Relaxed crystal structures

CaPd2Cd2 (I4/mmm), relaxed in r2SCAN:
{"group": "I4/mmm", "cell": {"a": 4.209, "c": 12.186}, "sites": [["Ca", "2a", 0, 0, 0], ["Cd", "4d", 0, 0.5, 0.25], ["Pd", "4e", 0, 0, 0.3939]]}

CaPd2Al2 (I4/mmm), relaxed in PBEsol:
{"group": "I4/mmm", "cell": {"a": 4.074, "c": 11.224}, "sites": [["Ca", "2a", 0, 0, 0], ["Al", "4d", 0, 0.5, 0.25], ["Pd", "4e", 0, 0, 0.3799]]}

CaPd2Al2 (P4/nmm), relaxed in PBEsol:
{"group": "P4/nmm", "origin": 2, "cell": {"a": 4.284, "c": 10.112}, "sites": [["Ca", "2c", 0.25, 0.25, 0.2541], ["Al", "2a", 0.75, 0.25, 0], ["Pd", "2c", 0.25, 0.25, 0.8673], ["Pd", "2b", 0.75, 0.25, 0.5], ["Al", "2c", 0.25, 0.25, 0.6237]]}

CaPd2Ga2 (I4/mmm), relaxed in PBEsol:
{"group": "I4/mmm", "cell": {"a": 4.133, "c": 10.979}, "sites": [["Ca", "2a", 0, 0, 0], ["Ga", "4d", 0, 0.5, 0.25], ["Pd", "4e", 0, 0, 0.3792]]}

CaPt2Al2 (I4/mmm), relaxed in PBEsol:
{"group": "I4/mmm", "cell": {"a": 4.051, "c": 11.264}, "sites": [["Ca", "2a", 0, 0, 0], ["Al", "4d", 0, 0.5, 0.25], ["Pt", "4e", 0, 0, 0.3804]]}

CaCu2Ga2 (I4/mmm), relaxed in PBEsol:
{"group": "I4/mmm", "cell": {"a": 4.091, "c": 10.255}, "sites": [["Ca", "2a", 0, 0, 0], ["Ga", "4d", 0, 0.5, 0.25], ["Cu", "4e", 0, 0, 0.3825]]}

CaPd2Al2 (I4/mmm), relaxed in r2SCAN:
{"group": "I4/mmm", "cell": {"a": 4.1, "c": 11.266}, "sites": [["Ca", "2a", 0, 0, 0], ["Al", "4d", 0, 0.5, 0.25], ["Pd", "4e", 0, 0, 0.3787]]}
